Relaxed surfaces of GaAl4N5 (P3m1)

Miller indices refer to the conventional cell with roughly a = 3.1 Å, c = 25.1 Å. A slab's termination, or an adsorbate's site, needn't be the most stable one. Unless it was free, the lattice is the bulk crystal's, which may come from another functional.

A (10-10) slab (32 Al, 8 Ga and 40 N atoms), relaxed in r2SCAN with the first 40 atoms held:
80
Lattice="3.1219 0 0 0 25.1155 0 0 0 22.9522" pbc="T T F"
Ga 1.561 -0.002 9.674
N 1.561 1.958 9.674
Al 1.561 5.158 9.674
N 1.561 7.057 9.674
Al 1.561 10.13 9.674
N 1.561 12.028 9.674
Al 1.561 15.1 9.674
N 1.561 16.998 9.674
Al 1.561 20.07 9.674
N 1.561 21.968 9.674
Ga 0 2.613 10.575
N 0 4.581 10.575
Al 0 7.645 10.575
N 0 9.543 10.575
Al 0 12.615 10.575
N 0 14.513 10.575
Al 0 17.585 10.575
N 0 19.483 10.575
Al 0 22.553 10.575
N 0 24.451 10.575
Ga 0 -0.002 12.377
N 0 1.958 12.377
Al 0 5.158 12.377
N 0 7.057 12.377
Al 0 10.13 12.377
N 0 12.028 12.377
Al 0 15.1 12.377
N 0 16.998 12.377
Al 0 20.07 12.377
N 0 21.968 12.377
Ga 1.561 2.613 13.279
N 1.561 4.581 13.279
Al 1.561 7.645 13.279
N 1.561 9.543 13.279
Al 1.561 12.615 13.279
N 1.561 14.513 13.279
Al 1.561 17.585 13.279
N 1.561 19.483 13.279
Al 1.561 22.553 13.279
N 1.561 24.451 13.279
N 0 1.958 6.899
N 0 7.018 7.038
N 0 11.992 7.035
N 0 16.961 7.034
N 0 21.929 7.041
Ga 0 0.154 7.139
Al 0 5.269 7.211
Al 0 10.245 7.215
Al 0 15.214 7.215
Al 0 20.184 7.221
Ga 1.561 2.554 7.755
N 1.561 4.524 7.84
Al 1.561 7.603 7.797
N 1.561 9.502 7.845
Al 1.561 12.575 7.797
N 1.561 14.473 7.845
Al 1.561 17.544 7.797
N 1.561 19.44 7.848
Al 1.561 22.527 7.782
N 1.561 24.439 7.789
N 1.561 7.016 15.107
N 1.561 11.989 15.108
N 1.561 16.963 15.109
N 1.561 21.937 15.106
N 1.561 1.914 15.165
Al 1.561 5.117 15.151
Al 1.561 10.09 15.155
Al 1.561 15.063 15.155
Al 1.561 20.036 15.153
Ga 1.561 25.06 15.223
Al 0 7.759 15.739
Al 0 12.733 15.737
Al 0 17.707 15.737
Al 0 22.669 15.747
Ga 0 2.753 15.803
N 0 4.561 15.927
N 0 9.507 15.917
N 0 14.481 15.918
N 0 19.456 15.918
N 0 24.409 16.028

A (11-20) slab (56 Al, 14 Ga and 70 N atoms), relaxed in r2SCAN:
140
Lattice="5.4073 0 0 0 25.1155 0 0 0 23.3058" pbc="T T F"
N 5.383 1.93 6.841
N 1.829 24.411 6.868
N 1.792 4.54 6.989
N 0.003 7.018 7.015
N 1.798 9.496 7.022
N 0.004 11.979 7.023
N 1.796 14.467 7.023
N 0.005 16.955 7.023
N 1.801 19.437 7.018
N 0.009 21.916 7.008
Ga 0.183 0.105 7.064
Ga 1.635 2.714 7.073
Al 0.155 5.254 7.17
Al 1.639 7.732 7.189
Al 0.163 10.214 7.193
Al 1.637 12.702 7.194
Al 0.163 15.191 7.194
Al 1.64 17.674 7.192
Al 0.167 20.156 7.187
Al 1.632 22.654 7.158
Ga 4.501 2.575 8.42
Ga 2.717 25.096 8.416
N 2.698 1.936 8.457
N 4.505 4.54 8.516
Al 2.716 5.126 8.488
N 2.705 7.024 8.537
Al 4.49 7.623 8.503
N 4.503 9.518 8.545
Al 2.717 10.112 8.505
N 2.705 12.007 8.545
Al 4.492 12.599 8.505
N 4.503 14.495 8.545
Al 2.717 15.088 8.505
N 2.706 16.983 8.546
Al 4.491 17.578 8.504
N 4.502 19.473 8.542
Al 2.718 20.072 8.494
N 2.703 21.973 8.521
Al 4.494 22.557 8.474
N 4.521 24.456 8.461
N 5.392 1.954 10.054
Ga 1.804 2.59 10.073
N 1.814 4.557 10.086
Al 0.006 5.128 10.101
N 5.398 7.031 10.094
Al 1.795 7.622 10.111
N 1.808 9.524 10.099
Al 0.006 10.117 10.115
N 5.401 12.018 10.1
Al 1.795 12.609 10.115
N 1.808 14.509 10.101
Al 0.006 15.101 10.114
N 5.401 17.002 10.1
Al 1.796 17.594 10.112
N 1.809 19.497 10.095
Al 0.004 20.085 10.109
N 5.395 21.987 10.088
Al 1.797 22.565 10.099
N 1.824 24.464 10.058
Ga 0.006 25.111 10.074
N 2.698 1.948 11.653
Ga 4.514 2.585 11.653
N 4.51 4.551 11.653
Al 2.707 5.126 11.653
N 2.703 7.026 11.653
Al 4.503 7.618 11.653
N 4.503 9.517 11.653
Al 2.706 10.113 11.653
N 2.706 12.011 11.653
Al 4.503 12.608 11.653
N 4.502 14.506 11.653
Al 2.705 15.101 11.653
N 2.706 17 11.653
Al 4.504 17.593 11.653
N 4.503 19.492 11.653
Al 2.704 20.084 11.653
N 2.701 21.983 11.653
Al 4.505 22.566 11.653
N 4.517 24.463 11.653
Ga 2.7 25.106 11.653
Ga 1.804 2.59 13.233
N 1.814 4.557 13.22
Al 0.006 5.128 13.205
N 5.398 7.031 13.211
Al 1.795 7.622 13.195
N 1.808 9.524 13.207
Al 0.006 10.117 13.191
N 5.401 12.018 13.206
Al 1.795 12.609 13.191
N 1.808 14.509 13.205
Al 0.006 15.101 13.191
N 5.401 17.002 13.206
Al 1.796 17.594 13.193
N 1.809 19.497 13.21
Al 0.004 20.085 13.197
N 5.395 21.987 13.218
Al 1.797 22.565 13.207
N 1.824 24.464 13.248
Ga 0.006 25.111 13.232
N 5.392 1.954 13.251
N 2.698 1.936 14.849
N 4.505 4.54 14.79
Al 2.716 5.126 14.818
N 2.705 7.024 14.769
Al 4.49 7.623 14.803
N 4.503 9.518 14.761
Al 2.717 10.112 14.801
N 2.705 12.007 14.76
Al 4.492 12.599 14.801
N 4.503 14.495 14.76
Al 2.717 15.088 14.8
N 2.706 16.983 14.76
Al 4.491 17.578 14.802
N 4.502 19.473 14.764
Al 2.718 20.072 14.811
N 2.703 21.973 14.785
Al 4.494 22.557 14.832
N 4.521 24.456 14.845
Ga 4.501 2.575 14.885
Ga 2.717 25.096 14.89
Al 0.155 5.254 16.136
Al 1.639 7.732 16.117
Al 0.163 10.214 16.113
Al 1.637 12.702 16.112
Al 0.163 15.191 16.112
Al 1.64 17.674 16.114
Al 0.167 20.156 16.118
Al 1.632 22.654 16.148
Ga 0.183 0.105 16.242
Ga 1.635 2.714 16.233
N 1.792 4.54 16.317
N 0.003 7.018 16.291
N 1.798 9.496 16.284
N 0.004 11.979 16.283
N 1.796 14.467 16.282
N 0.005 16.955 16.283
N 1.801 19.437 16.288
N 0.009 21.916 16.297
N 1.829 24.411 16.437
N 5.383 1.93 16.465

A (10-11) slab (32 Al, 8 Ga and 40 N atoms), relaxed in r2SCAN with the first 32 atoms held:
80
Lattice="3.1219 0 0 1.561 25.2607 0 0 0 25.3162" pbc="T T F"
Al 1.561 14.724 10.722
Al 3.122 7.215 10.82
N 1.561 16.611 10.925
N 3.122 9.102 11.023
Al 1.561 19.666 11.254
Al 3.122 12.157 11.352
N 1.561 21.552 11.457
N 3.122 14.044 11.555
Ga 1.561 24.68 11.794
Al 3.122 17.098 11.884
N 3.122 1.368 12.004
N 3.122 18.985 12.087
Al 3.122 4.55 12.346
Al 3.122 22.038 12.416
N 3.122 6.438 12.55
N 3.122 23.924 12.619
Al 3.122 9.493 12.878
Ga 1.561 1.923 12.97
N 3.122 11.38 13.082
N 1.561 3.879 13.181
Al 3.122 14.435 13.41
Al 1.561 6.926 13.508
N 3.122 16.321 13.613
N 1.561 8.813 13.712
Al 3.122 19.376 13.942
Al 1.561 11.868 14.04
N 3.122 21.263 14.145
N 1.561 13.754 14.244
Ga 3.122 24.39 14.482
Al 1.561 16.809 14.572
N 1.561 1.078 14.692
N 1.561 18.696 14.775
Al 3.122 5.241 7.248
N 3.122 7.036 7.227
N 1.561 4.564 7.8
Al 3.122 10.142 7.794
N 3.122 11.908 7.784
Al 1.561 7.466 8.088
Al 3.122 15.084 8.287
N 3.122 16.845 8.296
N 1.561 9.363 8.355
Al 1.561 12.397 8.599
N 1.561 14.291 8.844
Al 3.122 20.023 8.825
N 3.122 21.776 8.836
Al 1.561 17.341 9.113
N 1.561 1.65 9.32
Ga 3.122 25.106 9.326
N 1.561 19.223 9.378
Al 1.561 22.305 9.625
Al 1.561 4.839 9.657
N 1.561 6.741 9.896
N 1.561 24.192 9.858
Ga 3.122 2.26 10.173
Al 1.561 9.787 10.245
N 1.561 11.674 10.421
N 3.122 4.178 10.489
Al 1.561 21.734 15.039
Al 1.561 4.194 15.085
N 1.561 6.104 15.259
N 1.561 23.589 15.284
Al 1.561 9.15 15.635
Ga 3.122 1.717 15.702
N 3.122 3.563 15.79
N 1.561 11.058 15.798
Al 3.122 6.77 15.96
Al 1.561 14.103 16.167
N 3.122 8.495 16.333
N 1.561 16.019 16.336
Al 3.122 11.726 16.498
Al 1.561 19.068 16.697
N 3.122 13.452 16.867
N 1.561 21.007 16.868
Al 3.122 16.691 17.031
Ga 1.561 24.009 17.133
N 3.122 18.425 17.399
N 3.122 0.699 17.472
Al 3.122 21.656 17.581
N 3.122 23.407 18.059
Ga 1.561 0.51 18.548

A (11-21) slab (56 Al, 14 Ga and 70 N atoms), relaxed in r2SCAN with the first 52 atoms held:
140
Lattice="5.4073 0 0 2.7037 25.164 0 0 0 24.7241" pbc="T T F"
N 5.407 6.85 10.402
Al 1.802 7.437 10.439
N 1.802 9.331 10.556
Al 5.407 9.917 10.593
N 5.407 11.811 10.711
Al 1.802 12.397 10.747
N 1.802 14.291 10.865
Al 5.407 14.878 10.901
N 5.407 16.771 11.019
Al 7.21 17.358 11.055
N 7.21 19.252 11.173
Al 5.407 19.838 11.209
N 5.407 21.732 11.327
Al 7.21 22.316 11.363
N 7.21 24.21 11.481
Ga 5.407 24.871 11.522
N 2.704 1.664 11.644
Ga 4.506 2.317 11.685
N 4.506 4.282 11.807
Al 2.704 4.858 11.842
N 2.704 6.753 11.96
Al 4.506 7.34 11.997
N 4.506 9.234 12.114
Al 2.704 9.82 12.151
N 2.704 11.714 12.269
Al 4.506 12.3 12.305
N 4.506 14.194 12.423
Al 2.704 14.781 12.459
N 2.704 16.675 12.577
Al 4.506 17.261 12.613
N 4.506 19.155 12.731
Al 2.704 19.741 12.767
N 2.704 21.635 12.885
Al 4.506 22.219 12.921
N 4.506 24.113 13.039
Ga 2.704 24.774 13.08
N 5.407 1.567 13.202
Ga 1.802 2.221 13.242
N 1.802 4.185 13.365
Al 5.407 4.761 13.4
N 5.407 6.656 13.518
Al 1.802 7.243 13.555
N 1.802 9.137 13.672
Al 5.407 9.723 13.709
N 5.407 11.617 13.826
Al 1.802 12.204 13.863
N 1.802 14.097 13.981
Al 5.407 14.684 14.017
N 5.407 16.578 14.135
Al 7.21 17.164 14.171
N 7.21 19.058 14.289
Al 5.407 19.644 14.325
N 5.297 2.985 6.742
Ga 1.711 2.877 7.025
N 1.961 4.7 7.163
Al 5.507 4.972 7.256
N 5.391 6.831 7.31
Al 1.611 7.569 7.5
N 1.772 9.374 7.469
N 5.423 11.921 7.629
Al 5.574 10.133 7.677
Al 1.642 12.638 7.841
N 1.793 14.42 7.788
N 5.416 16.906 7.943
Al 5.568 15.126 7.996
N 7.203 19.389 8.098
Al 7.049 17.613 8.151
Al 5.572 20.101 8.307
N 5.421 21.873 8.256
N 7.222 24.378 8.303
N 2.661 1.851 8.381
Ga 4.501 2.599 8.413
Al 7.042 22.603 8.453
Ga 5.573 25.152 8.519
Al 2.748 5.092 8.745
N 4.483 4.495 8.821
Al 4.508 7.46 8.804
N 2.706 6.957 8.883
N 4.506 9.382 8.991
Al 2.708 9.936 8.97
N 2.708 11.863 9.145
Al 4.495 12.449 9.14
N 4.5 14.359 9.305
Al 2.714 14.946 9.3
N 2.71 16.846 9.462
Al 4.495 17.434 9.455
N 4.499 19.331 9.616
Al 2.715 19.927 9.607
N 2.71 21.827 9.762
Al 4.497 22.421 9.755
N 4.508 24.323 9.873
Ga 2.704 25.002 9.883
N 5.368 1.767 10.008
Ga 1.777 2.438 10.085
N 1.806 4.363 10.27
Al 5.421 4.974 10.31
N 5.412 21.537 14.438
Al 7.21 22.144 14.451
N 7.224 24.016 14.665
Ga 5.414 24.68 14.665
N 2.702 1.441 14.813
Ga 4.515 2.085 14.884
N 4.5 4.051 14.937
Al 2.714 4.643 14.992
N 2.711 6.54 15.086
Al 4.498 7.135 15.144
N 4.498 9.032 15.239
Al 2.711 9.615 15.298
N 2.711 11.517 15.392
Al 4.499 12.095 15.454
N 4.5 14.004 15.549
Al 2.71 14.576 15.611
N 2.709 16.493 15.711
Al 4.506 17.048 15.765
N 4.507 18.961 15.864
Al 2.713 19.508 15.892
N 2.731 21.393 15.958
Al 4.488 21.998 16.005
Ga 1.614 2.144 16.225
N 4.474 23.891 16.218
Al 5.559 4.679 16.323
N 5.375 1.352 16.428
N 1.791 3.953 16.448
Ga 2.67 24.646 16.356
Al 1.641 7.16 16.469
N 5.415 6.431 16.594
Al 5.568 9.641 16.625
N 1.795 8.913 16.749
Al 1.642 12.121 16.78
N 5.415 11.397 16.905
Al 5.572 14.604 16.939
N 1.797 13.879 17.062
Al 7.047 17.102 17.1
N 5.42 16.366 17.222
Al 5.553 19.587 17.249
N 7.195 18.876 17.377
Al 7.171 21.916 17.403
N 5.434 21.381 17.51
Ga 5.476 23.858 17.805
N 7.304 23.661 17.853
